Relaxed structures from a DFT study of SiBr adsorbed on Si/Ti-terminated C54-TiSi2(131) (axes a < b < c)

They can include metastable forms and reference structures, such as a clean host or a free molecule. Learned potentials proposed many of the starting structures, and made any amorphous part.

A slab (BrSi49Ti24), relaxed in rev-vdW-DF2 with the first 36 atoms held:
74
Lattice="11.2998 0 0 -0.3276 9.7828 0 0 0 25" pbc="T T F"
Ti 2.534 0.134 6.02
Si -0.004 1.211 6
Si 8.731 2.317 6.04
Ti 6.192 3.394 6.02
Si 3.653 4.472 6
Si 1.088 5.578 6.04
Ti 9.849 6.655 6.02
Si 7.311 7.733 6
Si 4.746 8.839 6.04
Si 6.667 0.95 6.575
Si 4.103 2.057 6.615
Ti 1.564 3.134 6.596
Si 10.325 4.211 6.575
Si 7.76 5.317 6.615
Ti 5.221 6.395 6.596
Si 2.682 7.472 6.575
Si 0.117 8.578 6.615
Ti 8.879 9.656 6.596
Si 4.083 0.167 8.302
Si 1.518 1.274 8.342
Ti 10.279 2.351 8.322
Si 7.74 3.428 8.302
Si 5.175 4.535 8.342
Ti 2.636 5.612 8.322
Si 0.098 6.689 8.302
Si 8.832 7.796 8.342
Ti 6.294 8.873 8.322
Si 8.189 1.013 8.918
Ti 5.651 2.09 8.898
Si 3.112 3.168 8.878
Si 0.547 4.274 8.918
Ti 9.308 5.351 8.898
Si 6.769 6.428 8.878
Si 4.204 7.535 8.918
Ti 1.666 8.612 8.898
Si 10.427 9.69 8.878
Si 0.523 2.385 10.629
Si 4.172 5.644 10.622
Si 7.829 8.911 10.626
Si 5.606 0.255 10.678
Ti 3.052 1.319 10.666
Si 9.26 3.517 10.675
Ti 6.701 4.588 10.658
Si 1.62 6.777 10.676
Ti 10.361 7.852 10.674
Ti 9.724 1.035 11.226
Si 7.229 2.151 11.187
Ti 2.088 4.303 11.232
Si 10.877 5.414 11.204
Ti 5.74 7.559 11.194
Si 3.244 8.665 11.181
Si 4.612 3.257 11.274
Si 8.263 6.522 11.275
Si 0.625 9.781 11.28
Ti 7.137 0.28 12.887
Si 4.681 1.271 12.892
Ti 10.787 3.534 12.908
Si 8.306 4.55 12.876
Ti 3.17 6.803 12.881
Si 0.679 7.798 12.91
Si 1.994 2.443 12.957
Si 5.669 5.736 12.974
Si 9.29 8.971 12.967
Ti 6.202 3.261 13.447
Si 3.685 4.285 13.444
Ti 2.227 9.77 13.448
Si 0.001 1.012 13.474
Si 8.697 2.147 13.513
Si 1.187 5.377 13.511
Ti 9.851 6.499 13.53
Si 7.252 7.591 13.476
Si 4.778 8.623 13.525
Si -0.124 4.398 15.285
Br 10.114 6.545 16.026

A slab (BrSi49Ti24), relaxed in rev-vdW-DF2 with the first 36 atoms held:
74
Lattice="11.2998 0 0 -0.3276 9.7828 0 0 0 25" pbc="T T F"
Ti 2.534 0.134 6.02
Si -0.004 1.211 6
Si 8.731 2.317 6.04
Ti 6.192 3.394 6.02
Si 3.653 4.472 6
Si 1.088 5.578 6.04
Ti 9.849 6.655 6.02
Si 7.311 7.733 6
Si 4.746 8.839 6.04
Si 6.667 0.95 6.575
Si 4.103 2.057 6.615
Ti 1.564 3.134 6.596
Si 10.325 4.211 6.575
Si 7.76 5.317 6.615
Ti 5.221 6.395 6.596
Si 2.682 7.472 6.575
Si 0.117 8.578 6.615
Ti 8.879 9.656 6.596
Si 4.083 0.167 8.302
Si 1.518 1.274 8.342
Ti 10.279 2.351 8.322
Si 7.74 3.428 8.302
Si 5.175 4.535 8.342
Ti 2.636 5.612 8.322
Si 0.098 6.689 8.302
Si 8.832 7.796 8.342
Ti 6.294 8.873 8.322
Si 8.189 1.013 8.918
Ti 5.651 2.09 8.898
Si 3.112 3.168 8.878
Si 0.547 4.274 8.918
Ti 9.308 5.351 8.898
Si 6.769 6.428 8.878
Si 4.204 7.535 8.918
Ti 1.666 8.612 8.898
Si 10.427 9.69 8.878
Ti 3.046 1.324 10.646
Si 0.542 2.377 10.61
Si 9.287 3.477 10.619
Si 4.155 5.655 10.604
Si 7.821 8.912 10.648
Si 5.626 0.251 10.676
Ti 6.703 4.574 10.675
Si 1.595 6.792 10.696
Ti 10.353 7.859 10.68
Ti 9.758 1.025 11.168
Ti 2.079 4.31 11.219
Si 10.876 5.414 11.179
Ti 5.732 7.557 11.22
Si 3.244 8.675 11.191
Si 7.228 2.141 11.251
Si 4.595 3.271 11.278
Si 8.257 6.505 11.307
Si 0.633 9.772 11.271
Si 4.601 1.298 12.783
Ti 10.84 3.523 12.844
Si 8.398 4.464 12.868
Ti 3.135 6.799 12.882
Si 0.665 7.805 12.941
Si 2.027 2.458 12.976
Si 5.591 5.724 13
Si 9.292 9.023 13.018
Ti 7.096 0.357 13.055
Si -0.009 1.036 13.475
Si 8.921 2.051 13.503
Si 3.559 4.34 13.508
Si 1.051 5.41 13.528
Ti 9.79 6.493 13.473
Si 7.263 7.617 13.467
Si 4.696 8.651 13.52
Ti 2.208 9.779 13.461
Ti 6.226 3.285 13.575
Si 7.431 5.558 14.792
Br 6.293 1.607 15.493

A slab (BrSi49Ti24), relaxed in rev-vdW-DF2 with the first 36 atoms held:
74
Lattice="11.2998 0 0 -0.3276 9.7828 0 0 0 25" pbc="T T F"
Ti 2.534 0.134 6.02
Si -0.004 1.211 6
Si 8.731 2.317 6.04
Ti 6.192 3.394 6.02
Si 3.653 4.472 6
Si 1.088 5.578 6.04
Ti 9.849 6.655 6.02
Si 7.311 7.733 6
Si 4.746 8.839 6.04
Si 6.667 0.95 6.575
Si 4.103 2.057 6.615
Ti 1.564 3.134 6.596
Si 10.325 4.211 6.575
Si 7.76 5.317 6.615
Ti 5.221 6.395 6.596
Si 2.682 7.472 6.575
Si 0.117 8.578 6.615
Ti 8.879 9.656 6.596
Si 4.083 0.167 8.302
Si 1.518 1.274 8.342
Ti 10.279 2.351 8.322
Si 7.74 3.428 8.302
Si 5.175 4.535 8.342
Ti 2.636 5.612 8.322
Si 0.098 6.689 8.302
Si 8.832 7.796 8.342
Ti 6.294 8.873 8.322
Si 8.189 1.013 8.918
Ti 5.651 2.09 8.898
Si 3.112 3.168 8.878
Si 0.547 4.274 8.918
Ti 9.308 5.351 8.898
Si 6.769 6.428 8.878
Si 4.204 7.535 8.918
Ti 1.666 8.612 8.898
Si 10.427 9.69 8.878
Si 0.512 2.413 10.616
Si 4.178 5.645 10.619
Si 7.82 8.924 10.613
Si 5.602 0.255 10.676
Ti 3.055 1.323 10.687
Si 9.25 3.519 10.68
Ti 6.699 4.593 10.691
Si 1.61 6.783 10.673
Ti 10.352 7.86 10.703
Si 10.839 5.398 11.127
Ti 9.732 1.058 11.202
Si 7.232 2.141 11.162
Si 4.628 3.23 11.235
Ti 5.736 7.568 11.206
Si 3.228 8.659 11.195
Si 0.958 0.009 11.256
Ti 2.089 4.32 11.269
Si 8.243 6.542 11.277
Ti 7.133 0.302 12.883
Ti 10.839 3.548 12.915
Si 8.363 4.559 12.914
Ti 3.151 6.78 12.881
Si 4.684 1.306 12.954
Si 1.908 2.374 12.96
Si 5.69 5.771 13.014
Si 0.617 7.959 13.036
Si 9.264 9.036 12.956
Si 0.884 5.615 13.34
Ti 6.263 3.241 13.419
Si 3.851 4.273 13.44
Ti 9.791 6.597 13.432
Si 11.229 1.036 13.525
Si 8.768 2.129 13.505
Si 7.251 7.614 13.502
Si 4.767 8.624 13.507
Ti 2.259 9.777 13.478
Si 1.91 4.016 14.754
Br 1.75 3.519 16.978

A slab (BrSi49Ti24), relaxed in rev-vdW-DF2 with the first 36 atoms held:
74
Lattice="11.2998 0 0 -0.3276 9.7828 0 0 0 25" pbc="T T F"
Ti 2.534 0.134 6.02
Si -0.004 1.211 6
Si 8.731 2.317 6.04
Ti 6.192 3.394 6.02
Si 3.653 4.472 6
Si 1.088 5.578 6.04
Ti 9.849 6.655 6.02
Si 7.311 7.733 6
Si 4.746 8.839 6.04
Si 6.667 0.95 6.575
Si 4.103 2.057 6.615
Ti 1.564 3.134 6.596
Si 10.325 4.211 6.575
Si 7.76 5.317 6.615
Ti 5.221 6.395 6.596
Si 2.682 7.472 6.575
Si 0.117 8.578 6.615
Ti 8.879 9.656 6.596
Si 4.083 0.167 8.302
Si 1.518 1.274 8.342
Ti 10.279 2.351 8.322
Si 7.74 3.428 8.302
Si 5.175 4.535 8.342
Ti 2.636 5.612 8.322
Si 0.098 6.689 8.302
Si 8.832 7.796 8.342
Ti 6.294 8.873 8.322
Si 8.189 1.013 8.918
Ti 5.651 2.09 8.898
Si 3.112 3.168 8.878
Si 0.547 4.274 8.918
Ti 9.308 5.351 8.898
Si 6.769 6.428 8.878
Si 4.204 7.535 8.918
Ti 1.666 8.612 8.898
Si 10.427 9.69 8.878
Si 0.47 2.4 10.53
Si 5.648 0.233 10.626
Si 7.847 8.898 10.579
Ti 3.052 1.338 10.719
Si 9.23 3.53 10.689
Ti 6.711 4.595 10.675
Si 4.141 5.655 10.668
Si 1.607 6.763 10.7
Ti 10.367 7.856 10.673
Si 3.263 8.677 11.15
Ti 9.72 1.04 11.222
Si 7.228 2.135 11.166
Si 4.66 3.273 11.19
Si 10.868 5.418 11.169
Ti 5.752 7.563 11.223
Si 0.636 9.747 11.248
Si 8.272 6.524 11.253
Ti 2.085 4.242 11.374
Ti 7.228 0.201 12.843
Si 1.359 2.056 12.801
Si 4.922 1 12.91
Ti 10.704 3.583 12.878
Si 8.271 4.575 12.942
Si 5.59 5.687 12.937
Ti 3.135 6.899 12.887
Si 9.364 8.943 12.929
Si 0.678 7.867 13.009
Ti 2.661 0.014 13.411
Si 8.609 2.183 13.444
Si 3.489 2.702 13.384
Ti 9.855 6.506 13.449
Si 1.002 5.443 13.454
Si 7.275 7.478 13.481
Ti 6.189 3.228 13.622
Si 4.901 8.507 13.668
Si 10.749 1.113 13.89
Si 3.647 4.859 14.168
Br 6.317 3.344 16.029

A slab (BrSi49Ti24), relaxed in rev-vdW-DF2 with the first 36 atoms held:
74
Lattice="11.2998 0 0 -0.3276 9.7828 0 0 0 25" pbc="T T F"
Ti 2.534 0.134 6.02
Si -0.004 1.211 6
Si 8.731 2.317 6.04
Ti 6.192 3.394 6.02
Si 3.653 4.472 6
Si 1.088 5.578 6.04
Ti 9.849 6.655 6.02
Si 7.311 7.733 6
Si 4.746 8.839 6.04
Si 6.667 0.95 6.575
Si 4.103 2.057 6.615
Ti 1.564 3.134 6.596
Si 10.325 4.211 6.575
Si 7.76 5.317 6.615
Ti 5.221 6.395 6.596
Si 2.682 7.472 6.575
Si 0.117 8.578 6.615
Ti 8.879 9.656 6.596
Si 4.083 0.167 8.302
Si 1.518 1.274 8.342
Ti 10.279 2.351 8.322
Si 7.74 3.428 8.302
Si 5.175 4.535 8.342
Ti 2.636 5.612 8.322
Si 0.098 6.689 8.302
Si 8.832 7.796 8.342
Ti 6.294 8.873 8.322
Si 8.189 1.013 8.918
Ti 5.651 2.09 8.898
Si 3.112 3.168 8.878
Si 0.547 4.274 8.918
Ti 9.308 5.351 8.898
Si 6.769 6.428 8.878
Si 4.204 7.535 8.918
Ti 1.666 8.612 8.898
Si 10.427 9.69 8.878
Si 0.511 2.372 10.633
Si 4.164 5.653 10.62
Si 7.845 8.935 10.627
Si 5.602 0.248 10.669
Ti 3.051 1.305 10.652
Si 9.23 3.515 10.669
Ti 6.69 4.59 10.681
Si 1.616 6.769 10.677
Ti 10.362 7.843 10.666
Si 7.191 2.146 11.186
Ti 2.088 4.291 11.217
Si 10.871 5.41 11.165
Ti 5.747 7.571 11.198
Si 3.248 8.649 11.173
Si 0.649 9.753 11.237
Si 4.583 3.263 11.279
Si 8.253 6.54 11.258
Ti 9.727 1.074 11.363
Ti 7.138 0.266 12.898
Si 4.68 1.278 12.868
Si 1.998 2.409 12.929
Ti 10.766 3.571 12.878
Si 8.276 4.576 12.882
Ti 3.136 6.801 12.895
Si 0.672 7.824 12.938
Si 5.609 5.748 12.961
Si 9.301 8.935 12.971
Ti 6.145 3.284 13.435
Ti 2.269 9.746 13.434
Si 3.603 4.308 13.483
Si 1.086 5.381 13.472
Ti 9.858 6.5 13.452
Si 7.263 7.549 13.484
Si 4.778 8.617 13.521
Si 0.123 0.847 13.63
Si 8.559 2.23 13.629
Si 10.49 2.43 15.052
Br 10.528 2.467 17.301
